Relaxed structures from a DFT study of the MnP-type NiSi(010) / 7 F atoms per nm² / MnP-type NiSi(010) junction

They can include metastable forms and reference structures, such as a clean host or a free molecule. Learned potentials proposed many of the starting structures, and made any amorphous part.

The stack (F4Ni55Si55), relaxed in r2SCAN under constraints:
114
Lattice="7.5598 0 0 0.6485 7.5319 0 0 0 38" pbc="T T F"
Si 1.579 0.156 6.5
Si 6.043 0.783 6.5
Ni 2.607 2.285 6.5
Ni 0.377 3.708 6.5
Si 5.683 3.922 6.5
Si 2.587 4.549 6.5
Ni 6.711 6.051 6.5
Ni 4.481 7.474 6.5
Ni 0 0 8.172
Si 4.123 1.502 8.172
Si 1.027 2.13 8.172
Ni 6.333 2.343 8.172
Ni 4.104 3.766 8.172
Si 0.668 5.268 8.172
Si 5.131 5.896 8.172
Ni 2.878 6.109 8.172
Si 1.579 0.156 9.844
Si 6.043 0.783 9.844
Ni 2.607 2.285 9.844
Ni 0.377 3.708 9.844
Si 5.683 3.922 9.844
Si 2.587 4.549 9.844
Ni 6.711 6.051 9.844
Ni 4.481 7.474 9.844
Ni 7.556 0.003 11.506
Si 4.126 1.508 11.511
Si 1.027 2.132 11.516
Ni 6.335 2.349 11.5
Ni 4.101 3.772 11.529
Si 0.67 5.263 11.514
Si 5.13 5.891 11.507
Ni 2.872 6.111 11.509
Si 1.571 0.162 13.176
Si 6.06 0.783 13.174
Ni 2.6 2.284 13.188
Ni 0.385 3.711 13.201
Si 5.707 3.924 13.179
Si 2.558 4.564 13.185
Ni 6.716 6.047 13.166
Ni 4.482 7.465 13.154
Si 4.187 1.516 14.785
Ni 4.106 3.788 14.789
Ni 2.86 6.117 14.844
Ni 7.552 0.004 14.865
Si 1.021 2.113 14.876
Ni 6.338 2.322 14.882
Si 0.61 5.308 14.918
Si 5.131 5.879 14.871
Si 1.636 0.178 16.436
Ni 2.729 2.272 16.372
Ni 0.424 3.699 16.381
Si 2.56 4.498 16.399
Ni 4.49 7.501 16.359
Si 5.976 0.664 16.474
Si 5.656 3.836 16.487
Ni 6.626 5.948 16.596
F 3.142 5.134 17.791
F 1.684 7.365 17.899
F 7.739 2.428 18.063
Si 3.655 1.326 18.199
Ni 4.511 3.421 18.463
Si 5.993 5.234 18.65
Ni 6.104 7.507 18.714
Si 6.336 2.064 18.908
F 1.182 4.983 19.154
Ni 2.719 2.233 20.013
Si 7.007 0.114 20.508
Si 4.043 0.571 20.535
Ni 6.042 3.746 20.457
Si 0.625 4.447 20.569
Ni 4.819 5.943 20.557
Ni 2.408 7.485 20.644
Ni 0.421 2.186 20.728
Si 3.797 3.989 20.655
Si 3.104 5.897 22.123
Si 2.046 1.46 22.217
Ni 4.271 2.286 22.2
Ni 2.083 3.725 22.166
Si 6.228 5.219 22.235
Ni 0.835 6.072 22.157
Si 6.461 2.052 22.273
Ni 6.135 7.482 22.279
Si 7.102 0.098 23.894
Si 3.971 0.739 23.889
Ni 0.558 2.24 23.862
Ni 5.886 3.662 23.898
Si 3.634 3.878 23.865
Si 0.564 4.511 23.851
Ni 4.655 5.994 23.873
Ni 2.44 7.412 23.866
Si 2.072 1.454 25.547
Si 6.536 2.081 25.547
Ni 4.282 2.295 25.547
Ni 2.053 3.718 25.547
Si 6.176 5.22 25.547
Si 3.08 5.847 25.547
Ni 0.826 6.061 25.547
Ni 6.157 7.484 25.547
Si 7.088 0.107 27.219
Si 3.991 0.735 27.219
Ni 0.555 2.237 27.219
Ni 5.886 3.66 27.219
Si 3.632 3.873 27.219
Si 0.536 4.5 27.219
Ni 4.659 6.003 27.219
Ni 2.43 7.426 27.219
Si 2.072 1.454 28.891
Si 6.536 2.081 28.891
Ni 4.282 2.295 28.891
Ni 2.053 3.718 28.891
Si 6.176 5.22 28.891
Si 3.08 5.847 28.891
Ni 0.826 6.061 28.891
Ni 6.157 7.484 28.891

The stack (F4Ni56Si56), relaxed in r2SCAN under constraints:
116
Lattice="7.5598 0 0 0.6485 7.5319 0 0 0 38" pbc="T T F"
Si 1.579 0.156 6.5
Si 6.043 0.783 6.5
Ni 2.607 2.285 6.5
Ni 0.377 3.708 6.5
Si 5.683 3.922 6.5
Si 2.587 4.549 6.5
Ni 6.711 6.051 6.5
Ni 4.481 7.474 6.5
Ni 0 0 8.172
Si 4.123 1.502 8.172
Si 1.027 2.13 8.172
Ni 6.333 2.343 8.172
Ni 4.104 3.766 8.172
Si 0.668 5.268 8.172
Si 5.131 5.896 8.172
Ni 2.878 6.109 8.172
Si 1.579 0.156 9.844
Si 6.043 0.783 9.844
Ni 2.607 2.285 9.844
Ni 0.377 3.708 9.844
Si 5.683 3.922 9.844
Si 2.587 4.549 9.844
Ni 6.711 6.051 9.844
Ni 4.481 7.474 9.844
Ni 7.558 0.002 11.519
Si 4.125 1.5 11.508
Si 1.024 2.139 11.518
Ni 6.332 2.349 11.511
Ni 4.101 3.767 11.517
Si 0.666 5.263 11.519
Si 5.134 5.892 11.51
Ni 2.875 6.108 11.518
Si 1.586 0.171 13.169
Si 6.018 0.782 13.163
Ni 2.609 2.275 13.18
Ni 0.387 3.724 13.215
Si 5.695 3.927 13.177
Si 2.57 4.542 13.179
Ni 6.713 6.042 13.179
Ni 4.482 7.462 13.169
Ni 7.543 0.02 14.787
Ni 6.338 2.337 14.828
Ni 4.086 3.749 14.809
Ni 2.883 6.099 14.833
Si 4.155 1.5 14.861
Si 1.04 2.173 14.876
Si 5.133 5.89 14.863
Si 0.647 5.29 14.958
Si 1.644 0.211 16.308
Si 5.703 3.896 16.444
Ni 0.451 3.655 16.545
Si 2.596 4.5 16.485
Ni 6.653 5.978 16.486
Ni 4.475 7.491 16.496
Si 6.04 0.757 16.554
Ni 2.588 2.242 16.638
F 1.43 7.433 17.628
Ni 6.361 2.543 18.135
Ni 4.043 3.76 18.114
Si 3.984 6.003 18.114
Si 4.234 1.535 18.248
Si 1.077 2.453 18.517
Ni 5.854 7.076 18.626
Si 6.032 4.781 18.821
F 2.87 6.556 19.172
F 1.19 4.983 19.337
F 7.734 7.259 19.529
Ni 2.932 2.253 19.96
Si 4.423 0.642 20.634
Si 4.141 3.974 20.591
Ni 0.813 2.214 20.832
Ni 6.349 3.697 20.842
Si 0.9 4.452 20.841
Ni 5.172 5.967 20.83
Si 7.552 0.159 21.018
Ni 2.876 7.492 20.971
Ni 4.624 2.328 22.297
Ni 2.48 3.766 22.321
Si 2.458 1.528 22.42
Si 6.842 2.094 22.439
Si 6.599 5.259 22.45
Si 3.525 5.834 22.37
Ni 1.254 6.051 22.439
Ni 6.507 7.512 22.484
Si 7.483 0.126 24.095
Si 4.355 0.793 24.058
Ni 0.943 2.243 24.07
Ni 6.274 3.676 24.09
Si 4.018 3.875 24.054
Si 0.954 4.494 24.083
Ni 5.046 6.022 24.096
Ni 2.83 7.44 24.079
Si 2.46 1.47 25.746
Si 6.924 2.097 25.746
Ni 4.67 2.311 25.746
Ni 2.441 3.734 25.746
Si 6.564 5.236 25.746
Si 3.468 5.863 25.746
Ni 1.214 6.077 25.746
Ni 6.545 7.5 25.746
Si 7.476 0.123 27.418
Si 4.38 0.751 27.418
Ni 0.943 2.253 27.418
Ni 6.274 3.676 27.418
Si 4.02 3.889 27.418
Si 0.924 4.516 27.418
Ni 5.047 6.019 27.418
Ni 2.818 7.442 27.418
Si 2.46 1.47 29.09
Si 6.924 2.097 29.09
Ni 4.67 2.311 29.09
Ni 2.441 3.734 29.09
Si 6.564 5.236 29.09
Si 3.468 5.863 29.09
Ni 1.214 6.077 29.09
Ni 6.545 7.5 29.09

The stack (F4Ni56Si56), relaxed in r2SCAN under constraints:
116
Lattice="7.5598 0 0 0.6485 7.5319 0 0 0 38" pbc="T T F"
Si 1.579 0.156 6.5
Si 6.043 0.783 6.5
Ni 2.607 2.285 6.5
Ni 0.377 3.708 6.5
Si 5.683 3.922 6.5
Si 2.587 4.549 6.5
Ni 6.711 6.051 6.5
Ni 4.481 7.474 6.5
Ni 0 0 8.172
Si 4.123 1.502 8.172
Si 1.027 2.13 8.172
Ni 6.333 2.343 8.172
Ni 4.104 3.766 8.172
Si 0.668 5.268 8.172
Si 5.131 5.896 8.172
Ni 2.878 6.109 8.172
Si 1.579 0.156 9.844
Si 6.043 0.783 9.844
Ni 2.607 2.285 9.844
Ni 0.377 3.708 9.844
Si 5.683 3.922 9.844
Si 2.587 4.549 9.844
Ni 6.711 6.051 9.844
Ni 4.481 7.474 9.844
Ni 7.558 0.002 11.519
Si 4.125 1.5 11.508
Si 1.024 2.139 11.518
Ni 6.332 2.35 11.51
Ni 4.101 3.767 11.517
Si 0.666 5.263 11.519
Si 5.134 5.892 11.509
Ni 2.875 6.108 11.518
Si 1.586 0.171 13.169
Si 6.017 0.782 13.162
Ni 2.609 2.274 13.181
Ni 0.387 3.723 13.215
Si 5.696 3.927 13.176
Si 2.57 4.541 13.178
Ni 6.713 6.042 13.178
Ni 4.482 7.462 13.169
Ni 7.542 0.021 14.785
Ni 6.337 2.338 14.827
Ni 4.086 3.748 14.808
Ni 2.884 6.099 14.831
Si 4.154 1.5 14.862
Si 1.04 2.172 14.878
Si 5.133 5.89 14.863
Si 0.648 5.291 14.957
Si 1.641 0.204 16.311
Si 5.703 3.897 16.443
Ni 0.451 3.657 16.545
Si 2.598 4.497 16.484
Ni 6.654 5.979 16.485
Ni 4.475 7.492 16.496
Si 6.041 0.759 16.554
Ni 2.581 2.237 16.647
F 1.423 7.382 17.617
Ni 6.363 2.543 18.134
Ni 4.044 3.762 18.114
Si 3.988 6.004 18.115
Si 4.236 1.535 18.249
Si 1.076 2.453 18.52
Ni 5.858 7.077 18.626
Si 6.036 4.782 18.821
F 2.878 6.562 19.176
F 1.192 4.991 19.339
F 7.738 7.271 19.53
Ni 2.935 2.256 19.959
Si 4.428 0.645 20.635
Si 4.146 3.976 20.591
Ni 0.819 2.22 20.836
Ni 6.354 3.699 20.843
Si 0.904 4.456 20.841
Ni 5.177 5.969 20.83
Si 7.557 0.164 21.019
Ni 2.881 7.496 20.974
Ni 4.629 2.331 22.298
Ni 2.485 3.77 22.322
Si 2.463 1.532 22.423
Si 6.847 2.097 22.441
Si 3.53 5.837 22.37
Ni 1.259 6.054 22.441
Si 6.604 5.262 22.451
Ni 6.512 7.515 22.485
Si 7.488 0.129 24.097
Si 4.36 0.796 24.059
Ni 0.948 2.247 24.072
Ni 6.279 3.68 24.092
Si 4.023 3.878 24.055
Si 0.959 4.498 24.084
Ni 5.051 6.025 24.097
Ni 2.835 7.443 24.08
Si 2.465 1.473 25.748
Si 6.929 2.101 25.748
Ni 4.675 2.314 25.748
Ni 2.446 3.737 25.748
Si 6.569 5.239 25.748
Si 3.473 5.867 25.748
Ni 1.219 6.08 25.748
Ni 6.55 7.503 25.748
Si 7.481 0.127 27.419
Si 4.385 0.754 27.419
Ni 0.948 2.256 27.419
Ni 6.279 3.679 27.419
Si 4.025 3.893 27.419
Si 0.929 4.52 27.419
Ni 5.052 6.022 27.419
Ni 2.823 7.445 27.419
Si 2.465 1.473 29.091
Si 6.929 2.101 29.091
Ni 4.675 2.314 29.091
Ni 2.446 3.737 29.091
Si 6.569 5.239 29.091
Si 3.473 5.867 29.091
Ni 1.219 6.08 29.091
Ni 6.55 7.503 29.091

The stack (F4Ni59Si59), relaxed in r2SCAN under constraints:
122
Lattice="7.5598 0 0 0.6485 7.5319 0 0 0 38" pbc="T T F"
Si 1.579 0.156 6.5
Si 6.043 0.783 6.5
Ni 2.607 2.285 6.5
Ni 0.377 3.708 6.5
Si 5.683 3.922 6.5
Si 2.587 4.549 6.5
Ni 6.711 6.051 6.5
Ni 4.481 7.474 6.5
Ni 0 0 8.172
Si 4.123 1.502 8.172
Si 1.027 2.13 8.172
Ni 6.333 2.343 8.172
Ni 4.104 3.766 8.172
Si 0.668 5.268 8.172
Si 5.131 5.896 8.172
Ni 2.878 6.109 8.172
Si 1.579 0.156 9.844
Si 6.043 0.783 9.844
Ni 2.607 2.285 9.844
Ni 0.377 3.708 9.844
Si 5.683 3.922 9.844
Si 2.587 4.549 9.844
Ni 6.711 6.051 9.844
Ni 4.481 7.474 9.844
Ni 7.555 0.004 11.518
Si 4.126 1.504 11.506
Si 1.031 2.136 11.516
Ni 6.336 2.352 11.499
Ni 4.1 3.764 11.502
Si 0.657 5.267 11.518
Si 5.132 5.892 11.515
Ni 2.872 6.109 11.528
Si 1.581 0.192 13.163
Si 6.024 0.801 13.166
Ni 2.618 2.266 13.197
Ni 0.383 3.712 13.198
Si 5.687 3.922 13.173
Si 2.572 4.509 13.153
Ni 6.698 6.049 13.19
Ni 4.493 7.478 13.173
Ni 2.893 6.093 14.732
Ni 7.527 0.037 14.786
Ni 4.108 3.731 14.848
Si 4.166 1.503 14.881
Si 1.027 2.163 14.908
Ni 6.344 2.369 14.855
Si 0.646 5.297 14.895
Si 5.121 5.868 14.886
Si 1.677 0.15 16.27
Si 2.594 4.501 16.358
Ni 6.68 5.974 16.461
Ni 4.546 7.516 16.452
Si 6.111 0.805 16.568
Ni 0.428 3.735 16.617
Si 5.666 3.773 16.589
Ni 2.572 2.247 16.689
F 1.655 6.904 17.489
F 3.458 5.24 17.562
Ni 4.159 3.498 18.443
Si 3.86 1.325 18.523
Ni 6.423 2.512 18.464
Si 1.186 2.727 18.526
Si 6.79 5.006 18.511
Ni 6.171 7.383 18.496
F 0.72 0.331 19.436
F 2.351 5.6 19.432
Si 5.447 3.863 20.337
Ni 2.569 2.437 20.368
Ni 7.765 3.725 20.409
Ni 3.772 0.088 20.545
Si 5.958 0.829 20.47
Ni 6.527 6.02 20.541
Si 2.313 4.61 20.682
Si 1.599 0.355 20.779
Si 4.038 1.619 22.135
Si 0.898 2.275 22.127
Ni 6.2 2.451 22.11
Ni 3.953 3.869 22.124
Si 8.013 5.361 22.123
Si 4.962 5.976 22.118
Ni 7.415 0.105 22.247
Ni 2.724 6.2 22.264
Ni 3.707 0.051 23.83
Si 5.894 0.906 23.827
Ni 2.48 2.377 23.827
Ni 7.788 3.802 23.828
Si 5.528 4.011 23.813
Ni 6.548 6.144 23.824
Si 1.452 0.287 23.865
Si 2.428 4.621 23.857
Ni 7.409 0.105 25.49
Si 3.989 1.603 25.503
Si 0.885 2.234 25.501
Ni 6.19 2.452 25.509
Ni 3.956 3.864 25.506
Si 0.514 5.368 25.495
Si 4.987 5.987 25.493
Ni 2.732 6.21 25.494
Ni 3.689 0.042 27.167
Si 1.436 0.256 27.167
Si 5.899 0.883 27.167
Ni 2.463 2.385 27.167
Ni 7.793 3.808 27.167
Si 5.54 4.022 27.167
Si 2.444 4.649 27.167
Ni 6.567 6.151 27.167
Ni 7.416 0.1 28.839
Si 3.98 1.602 28.839
Si 0.884 2.23 28.839
Ni 6.19 2.443 28.839
Ni 3.96 3.866 28.839
Si 0.524 5.368 28.839
Si 4.988 5.996 28.839
Ni 2.734 6.209 28.839
Ni 3.689 0.042 30.511
Si 1.436 0.256 30.511
Si 5.899 0.883 30.511
Ni 2.463 2.385 30.511
Ni 7.793 3.808 30.511
Si 5.54 4.022 30.511
Si 2.444 4.649 30.511
Ni 6.567 6.151 30.511

The stack (F4Ni59Si59), relaxed in r2SCAN under constraints:
122
Lattice="7.5598 0 0 0.6485 7.5319 0 0 0 38" pbc="T T F"
Si 1.579 0.156 6.5
Si 6.043 0.783 6.5
Ni 2.607 2.285 6.5
Ni 0.377 3.708 6.5
Si 5.683 3.922 6.5
Si 2.587 4.549 6.5
Ni 6.711 6.051 6.5
Ni 4.481 7.474 6.5
Ni 0 0 8.172
Si 4.123 1.502 8.172
Si 1.027 2.13 8.172
Ni 6.333 2.343 8.172
Ni 4.104 3.766 8.172
Si 0.668 5.268 8.172
Si 5.131 5.896 8.172
Ni 2.878 6.109 8.172
Si 1.579 0.156 9.844
Si 6.043 0.783 9.844
Ni 2.607 2.285 9.844
Ni 0.377 3.708 9.844
Si 5.683 3.922 9.844
Si 2.587 4.549 9.844
Ni 6.711 6.051 9.844
Ni 4.481 7.474 9.844
Ni 7.549 0.003 11.502
Si 4.133 1.504 11.512
Si 1.027 2.125 11.508
Ni 6.334 2.345 11.506
Ni 4.106 3.769 11.52
Si 0.659 5.273 11.511
Si 5.137 5.898 11.52
Ni 2.875 6.112 11.521
Si 1.556 0.177 13.172
Si 6.061 0.771 13.193
Ni 2.603 2.276 13.177
Ni 0.383 3.699 13.178
Si 5.706 3.921 13.171
Si 2.554 4.544 13.155
Ni 6.712 6.042 13.204
Ni 4.493 7.488 13.17
Ni 2.863 6.151 14.742
Ni 4.1 3.759 14.776
Si 4.144 1.499 14.879
Si 1.012 2.111 14.863
Ni 6.354 2.305 14.883
Si 0.646 5.276 14.894
Si 5.115 5.911 14.892
Ni 0.656 7.523 14.913
Si 5.697 3.882 16.335
Si 2.557 4.507 16.283
Ni 2.593 2.297 16.378
Ni 4.591 7.467 16.464
Si 1.699 0.208 16.553
Si 6.089 0.758 16.586
Ni 0.41 3.706 16.598
Ni 6.682 5.942 16.635
F 3.129 5.272 17.557
F 5.016 3.343 17.759
Ni 7.564 0.065 18.114
Si 1.008 2.186 18.37
Ni 2.983 0.89 18.493
Si 7.08 4.657 18.491
Si 5.599 7.119 18.611
Ni 5.946 1.713 18.869
F 1.586 5.969 19.225
F 3.472 4.039 19.426
Ni 7.48 3.369 20.347
Si 7.423 1.02 20.396
Si 4.254 1.571 20.433
Ni 6.192 5.603 20.386
Ni 2.009 1.843 20.518
Si 0.905 5.428 20.648
Ni 4.008 7.013 20.606
Si 4.045 4.803 20.701
Si 1.808 0.279 22.104
Ni 5.945 1.786 22.07
Si 1.486 3.399 22.091
Si 5.956 4.034 22.089
Ni 7.807 7.005 22.1
Si 5.59 7.198 22.121
Ni 3.738 3.159 22.242
Ni 2.501 5.551 22.207
Si 7.451 1.007 23.79
Si 4.396 1.601 23.811
Ni 2.109 1.822 23.813
Ni 7.449 3.268 23.779
Si 4.048 4.766 23.828
Si 0.895 5.388 23.812
Ni 6.218 5.611 23.806
Ni 3.998 7.034 23.806
Si 1.82 0.273 25.471
Ni 5.963 1.775 25.481
Ni 3.726 3.198 25.462
Si 1.464 3.411 25.463
Si 5.943 4.037 25.472
Ni 2.496 5.541 25.464
Ni 7.827 6.965 25.477
Si 5.575 7.184 25.475
Si 7.47 0.995 27.139
Si 4.374 1.622 27.139
Ni 2.12 1.836 27.139
Ni 7.45 3.258 27.139
Si 4.014 4.761 27.139
Si 0.918 5.388 27.139
Ni 6.224 5.602 27.139
Ni 3.995 7.024 27.139
Si 1.829 0.275 28.811
Ni 5.953 1.778 28.811
Ni 3.724 3.201 28.811
Si 1.47 3.414 28.811
Si 5.934 4.041 28.811
Ni 2.497 5.544 28.811
Ni 7.828 6.967 28.811
Si 5.574 7.18 28.811
Si 7.47 0.995 30.483
Si 4.374 1.622 30.483
Ni 2.12 1.836 30.483
Ni 7.45 3.258 30.483
Si 4.014 4.761 30.483
Si 0.918 5.388 30.483
Ni 6.224 5.602 30.483
Ni 3.995 7.024 30.483

The stack (F4Ni58Si58), relaxed in r2SCAN under constraints:
120
Lattice="7.5598 0 0 0.6485 7.5319 0 0 0 38" pbc="T T F"
Si 1.579 0.156 6.5
Si 6.043 0.783 6.5
Ni 2.607 2.285 6.5
Ni 0.377 3.708 6.5
Si 5.683 3.922 6.5
Si 2.587 4.549 6.5
Ni 6.711 6.051 6.5
Ni 4.481 7.474 6.5
Ni 0 0 8.172
Si 4.123 1.502 8.172
Si 1.027 2.13 8.172
Ni 6.333 2.343 8.172
Ni 4.104 3.766 8.172
Si 0.668 5.268 8.172
Si 5.131 5.896 8.172
Ni 2.878 6.109 8.172
Si 1.579 0.156 9.844
Si 6.043 0.783 9.844
Ni 2.607 2.285 9.844
Ni 0.377 3.708 9.844
Si 5.683 3.922 9.844
Si 2.587 4.549 9.844
Ni 6.711 6.051 9.844
Ni 4.481 7.474 9.844
Si 4.128 1.503 11.502
Si 1.018 2.136 11.508
Ni 6.326 2.349 11.527
Ni 4.103 3.775 11.514
Si 0.669 5.265 11.522
Si 5.135 5.889 11.511
Ni 2.878 6.109 11.505
Ni 8.204 7.531 11.504
Ni 2.623 2.298 13.137
Si 1.593 0.146 13.161
Si 6.026 0.76 13.163
Ni 0.383 3.717 13.197
Si 5.673 3.952 13.2
Si 2.59 4.573 13.2
Ni 6.702 6.044 13.194
Ni 4.481 7.462 13.162
Ni 0.005 0.006 14.809
Si 4.136 1.52 14.815
Si 1.045 2.074 14.789
Ni 6.324 2.32 14.775
Ni 4.106 3.805 14.88
Si 0.659 5.297 14.865
Si 5.101 5.956 14.934
Ni 2.862 6.123 14.91
Ni 0.393 3.609 16.256
Si 1.625 0.275 16.435
Ni 2.67 2.304 16.415
Ni 6.737 6.027 16.41
Ni 3.911 0.061 16.487
Si 6.092 0.785 16.5
Si 5.752 3.942 16.453
Si 2.463 4.499 16.477
Ni 6.294 2.439 18.047
F 2.608 5.163 17.961
Si 4.132 2.439 18.109
Si 0.168 0.709 18.398
Ni 2.348 1.097 18.559
F 4.645 6.624 18.613
F 6.919 5.77 18.744
F 0.601 3.685 18.926
Ni 5.09 3.344 20.128
Si 3.915 6.878 20.081
Si 7.152 6.404 20.23
Ni 6.434 1.125 20.264
Si 2.931 2.536 20.254
Si 7.36 3.216 20.286
Ni 2.9 4.815 20.317
Ni 1.715 7.275 20.272
Si 4.535 4.952 21.744
Ni 5.528 7.106 21.711
Si 4.851 1.842 21.806
Ni 6.761 4.791 21.808
Si 1.412 5.591 21.787
Ni 2.693 0.982 21.915
Si 0.437 1.258 21.884
Ni 1.438 3.329 21.884
Ni 6.377 1.067 23.501
Si 2.982 2.578 23.515
Si 7.406 3.201 23.51
Ni 5.163 3.419 23.494
Ni 2.951 4.838 23.48
Si 7.047 6.341 23.477
Si 4.005 6.924 23.467
Ni 1.718 7.154 23.464
Ni 2.675 0.995 25.14
Si 0.421 1.21 25.15
Si 1.423 5.618 25.146
Si 4.878 1.846 25.161
Ni 1.444 3.352 25.162
Ni 6.773 4.775 25.156
Si 4.517 4.994 25.157
Ni 5.553 7.11 25.166
Ni 6.395 1.064 26.823
Si 2.958 2.566 26.823
Si 7.422 3.194 26.823
Ni 5.168 3.407 26.823
Ni 2.939 4.83 26.823
Si 7.062 6.332 26.823
Si 3.966 6.96 26.823
Ni 1.712 7.173 26.823
Ni 2.668 1.006 28.495
Si 0.414 1.219 28.495
Si 4.878 1.847 28.495
Ni 1.441 3.349 28.495
Ni 6.772 4.772 28.495
Si 4.518 4.985 28.495
Si 1.422 5.613 28.495
Ni 5.545 7.115 28.495
Ni 6.395 1.064 30.166
Si 2.958 2.566 30.166
Si 7.422 3.194 30.166
Ni 5.168 3.407 30.166
Ni 2.939 4.83 30.166
Si 7.062 6.332 30.166
Si 3.966 6.96 30.166
Ni 1.712 7.173 30.166

The stack (F4Ni58Si58), relaxed in r2SCAN under constraints:
120
Lattice="7.5598 0 0 0.6485 7.5319 0 0 0 38" pbc="T T F"
Si 1.579 0.156 6.5
Si 6.043 0.783 6.5
Ni 2.607 2.285 6.5
Ni 0.377 3.708 6.5
Si 5.683 3.922 6.5
Si 2.587 4.549 6.5
Ni 6.711 6.051 6.5
Ni 4.481 7.474 6.5
Ni 0 0 8.172
Si 4.123 1.502 8.172
Si 1.027 2.13 8.172
Ni 6.333 2.343 8.172
Ni 4.104 3.766 8.172
Si 0.668 5.268 8.172
Si 5.131 5.896 8.172
Ni 2.878 6.109 8.172
Si 1.579 0.156 9.844
Si 6.043 0.783 9.844
Ni 2.607 2.285 9.844
Ni 0.377 3.708 9.844
Si 5.683 3.922 9.844
Si 2.587 4.549 9.844
Ni 6.711 6.051 9.844
Ni 4.481 7.474 9.844
Ni 7.552 0.002 11.506
Si 4.128 1.508 11.509
Si 1.021 2.137 11.507
Ni 6.329 2.35 11.504
Ni 4.103 3.77 11.508
Si 0.659 5.265 11.521
Si 5.14 5.891 11.524
Ni 2.881 6.106 11.515
Si 1.58 0.169 13.147
Si 6.042 0.787 13.179
Ni 2.606 2.287 13.172
Ni 0.376 3.701 13.196
Si 5.679 3.919 13.196
Si 2.576 4.536 13.171
Ni 6.707 6.034 13.201
Ni 4.488 7.488 13.171
Si 4.146 1.553 14.836
Si 1 2.083 14.827
Ni 2.853 6.124 14.764
Ni 8.2 7.499 14.792
Ni 6.326 2.358 14.881
Ni 4.128 3.785 14.906
Si 0.667 5.239 14.915
Si 5.093 5.893 14.855
Si 6.092 0.767 16.439
Ni 2.575 2.23 16.409
Si 2.558 4.483 16.373
Ni 6.669 6.02 16.418
Ni 4.535 7.516 16.357
Si 1.565 0.168 16.492
Ni 0.461 3.58 16.491
Si 5.784 3.931 16.553
F 3.027 5.361 17.633
F 5.2 3.523 18.024
Ni 7.968 7.531 18.142
Si 0.938 1.986 18.289
Ni 2.847 0.545 18.447
Si 5.621 7.071 18.381
F 0.784 5.485 18.915
F 2.837 3.678 19.14
Ni 1.376 0.489 20.325
Si 6.67 0.632 20.268
Ni 4.366 6.473 20.318
Si 3.594 1.194 20.417
Ni 7.741 2.692 20.396
Ni 5.64 4.166 20.409
Si 7.781 4.917 20.351
Si 3.401 4.404 20.456
Si 6.143 2.552 21.933
Si 5.844 5.754 21.916
Si 2.695 6.411 21.861
Ni 8.017 6.598 21.928
Ni 5.134 0.457 21.995
Si 1.694 1.997 21.958
Ni 3.92 2.796 21.976
Ni 1.709 4.259 21.992
Ni 1.418 0.403 23.637
Si 6.73 0.629 23.633
Si 3.611 1.238 23.633
Ni 7.747 2.757 23.608
Ni 5.532 4.18 23.608
Si 3.285 4.41 23.624
Si 7.725 5.036 23.607
Ni 4.292 6.507 23.596
Ni 5.139 0.468 25.286
Si 1.703 1.978 25.284
Si 6.171 2.597 25.277
Ni 3.915 2.814 25.289
Ni 1.686 4.242 25.273
Si 5.808 5.736 25.279
Si 2.722 6.36 25.278
Ni 8.021 6.576 25.292
Ni 1.417 0.409 26.949
Si 6.723 0.622 26.949
Si 3.627 1.25 26.949
Ni 7.75 2.752 26.949
Ni 5.521 4.175 26.949
Si 3.267 4.388 26.949
Si 7.731 5.016 26.949
Ni 4.294 6.518 26.949
Ni 5.143 0.467 28.621
Si 1.707 1.969 28.621
Si 6.171 2.596 28.621
Ni 3.917 2.81 28.621
Ni 1.688 4.233 28.621
Si 5.811 5.735 28.621
Si 2.715 6.362 28.621
Ni 8.021 6.576 28.621
Ni 1.417 0.409 30.293
Si 6.723 0.622 30.293
Si 3.627 1.25 30.293
Ni 7.75 2.752 30.293
Ni 5.521 4.175 30.293
Si 3.267 4.388 30.293
Si 7.731 5.016 30.293
Ni 4.294 6.518 30.293
